Relaxed structures: Hf5Te8

In Hf5Te8, one Te atom in 16 (site 1 of 3) was replaced by S, Br or I. All runs used one cell of 26 atoms, in which the atoms and the lattice relaxed.

Hf5Te8 (C2/m), relaxed in PBEsol:
{"group": "C2/m", "cell": {"a": 13.176, "b": 7.913, "c": 9.449, "beta": 133.8}, "sites": [["Hf", "2a", 0, 0, 0], ["Hf", "4h", 0, 0.2722, 0.5], ["Hf", "4i", 0.2479, 0.5, 0.9831], ["Te", "4i", 0.0476, 0, 0.3429], ["Te", "4i", 0.0524, 0.5, 0.3281], ["Te", "8j", 0.2026, 0.2627, 0.1732]]}

S substituting for Te (site 1 of 3) in Hf5Te8 (C2/m), 1 in 16, relaxed in r2SCAN:
26
Lattice="0 8.03 0 -6.5176 0 6.8398 6.7764 0 6.9426" pbc="T T T"
Hf -0.096 0 0.182
S -1.857 0 2.169
Te -1.477 4.015 2.225
Hf 3.407 1.816 3.524
Hf 3.407 6.214 3.524
Te 1.781 4.015 4.556
Te 1.62 0 4.706
Te -1.451 1.921 5.636
Te -1.451 6.109 5.636
Te 5.212 2.068 5.759
Te 5.212 5.962 5.759
Hf -3.111 4.015 6.747
Hf 3.527 0 6.895
Hf 0.117 4.015 6.87
Hf -3.264 0 6.98
Hf 3.376 4.015 7.017
Te 1.684 1.941 8.114
Te -4.917 2.081 8.08
Te -4.917 5.949 8.08
Te 1.684 6.089 8.114
Te -1.348 0 9.12
Te -1.523 4.015 9.219
Hf 3.584 2.032 10.245
Hf 3.584 5.998 10.245
Te 1.868 0 11.516
Te 1.879 4.015 11.462

S substituting for Te (site 1 of 3) in Hf5Te8 (C2/m), 1 in 16, relaxed in PBEsol:
26
Lattice="0 7.8592 0 -6.4573 0 6.6883 6.7159 0 6.791" pbc="T T T"
Hf -0.08 0 0.206
S -1.808 0 2.141
Te -1.423 3.93 2.174
Hf 3.384 1.772 3.459
Hf 3.384 6.087 3.459
Te 1.726 3.93 4.426
Te 1.557 0 4.609
Te -1.406 1.853 5.491
Te -1.406 6.006 5.491
Te 5.21 2.042 5.629
Te 5.21 5.817 5.629
Hf -3.079 3.93 6.583
Hf 3.494 0 6.744
Hf 0.106 3.93 6.71
Hf -3.229 0 6.84
Hf 3.344 3.93 6.855
Te 1.627 1.879 7.937
Te -4.89 2.069 7.913
Te -4.89 5.79 7.913
Te 1.627 5.98 7.937
Te -1.274 0 8.92
Te -1.476 3.93 9.039
Hf 3.543 1.981 10.012
Hf 3.543 5.878 10.012
Te 1.806 3.93 11.212
Te 1.807 0 11.256

Br substituting for Te (site 1 of 3) in Hf5Te8 (C2/m), 1 in 16, relaxed in r2SCAN:
26
Lattice="0 8.0892 0 -6.5733 0 6.9326 6.7223 0 6.9287" pbc="T T T"
Br -1.831 0 2.183
Te -1.417 4.045 2.245
Hf -3.341 2.455 3.563
Hf -3.341 5.634 3.563
Te 1.565 0 4.602
Te 1.778 4.045 4.6
Te -1.507 1.96 5.712
Te 5.144 2.094 5.736
Te 5.144 5.995 5.736
Te -1.507 6.129 5.712
Hf 3.455 0 6.68
Hf -3.185 4.045 6.842
Hf 0.099 4.045 6.945
Hf -3.312 0 7.047
Hf 3.353 4.045 7.099
Te 1.708 1.938 8.142
Te -4.999 2.075 8.144
Te -4.999 6.014 8.144
Te 1.708 6.151 8.142
Te -1.407 0 9.208
Te -1.557 4.045 9.293
Hf -3.192 1.852 10.368
Hf -3.192 6.237 10.368
Te 1.899 0 11.497
Te 1.483 4.045 11.737
Hf 0.167 0 13.824

Br substituting for Te (site 1 of 3) in Hf5Te8 (C2/m), 1 in 16, relaxed in PBEsol:
26
Lattice="0 7.906 0 -6.5057 0 6.7564 6.6719 0 6.7704" pbc="T T T"
Br -1.86 0 2.189
Te -1.399 3.953 2.249
Hf -3.282 2.272 3.493
Hf -3.282 5.634 3.493
Te 1.497 0 4.475
Te 1.76 3.953 4.462
Te -1.422 1.886 5.574
Te 5.134 2.075 5.594
Te 5.134 5.831 5.594
Te -1.422 6.02 5.574
Hf 3.415 0 6.485
Hf -3.128 3.953 6.688
Hf -3.276 0 6.845
Hf 6.647 0 6.777
Hf 0.134 3.953 6.777
Hf 3.331 3.953 6.952
Te -4.985 2.06 7.939
Te -4.985 5.846 7.939
Te 1.673 1.862 7.96
Te 1.673 6.044 7.96
Te -1.318 0 8.947
Te -1.47 3.953 9.099
Hf -3.142 1.796 10.083
Hf -3.142 6.11 10.083
Te 1.772 0 11.211
Te 1.512 3.953 11.396

I substituting for Te (site 1 of 3) in Hf5Te8 (C2/m), 1 in 16, relaxed in r2SCAN:
26
Lattice="0 8.1029 0 -6.6044 0 6.9876 6.7125 0 6.9438" pbc="T T T"
I -1.776 0 2.331
Te -1.432 4.051 2.254
Hf -3.353 2.469 3.59
Hf -3.353 5.634 3.59
Te 1.543 0 4.6
Te 1.75 4.051 4.617
Te 5.131 2.1 5.744
Te 5.131 6.003 5.744
Te -1.537 1.969 5.77
Te -1.537 6.134 5.77
Hf 3.433 0 6.676
Hf -3.215 4.051 6.876
Hf 0.077 4.051 6.989
Hf -3.341 0 7.095
Hf 3.333 4.051 7.105
Te 1.694 1.943 8.164
Te -5.023 2.078 8.187
Te -5.023 6.025 8.187
Te 1.694 6.16 8.164
Te -1.453 0 9.272
Te -1.603 4.051 9.338
Hf -3.236 1.856 10.441
Hf -3.236 6.247 10.441
Te 1.876 0 11.541
Te 1.445 4.051 11.784
Hf 0.156 0 13.847

I substituting for Te (site 1 of 3) in Hf5Te8 (C2/m), 1 in 16, relaxed in PBEsol:
26
Lattice="0 7.9422 0 -6.5233 0 6.8187 6.6445 0 6.7896" pbc="T T T"
Te -1.377 3.971 2.238
I -1.765 0 2.298
Hf -3.298 2.364 3.522
Hf -3.298 5.578 3.522
Te 1.47 0 4.483
Te 1.722 3.971 4.487
Te -1.465 1.903 5.638
Te 5.102 2.088 5.604
Te 5.102 5.854 5.604
Te -1.465 6.039 5.638
Hf 3.392 0 6.497
Hf -3.166 3.971 6.731
Hf 0.103 3.971 6.828
Hf -3.298 0 6.926
Hf 3.305 3.971 6.971
Te 1.657 1.874 7.992
Te -5.009 2.064 7.993
Te -5.009 5.878 7.993
Te 1.657 6.068 7.992
Te -1.361 0 9.036
Te -1.521 3.971 9.153
Hf -3.189 1.809 10.164
Hf -3.189 6.133 10.164
Te 1.809 0 11.248
Te 1.424 3.971 11.486
Hf 0.137 0 13.534
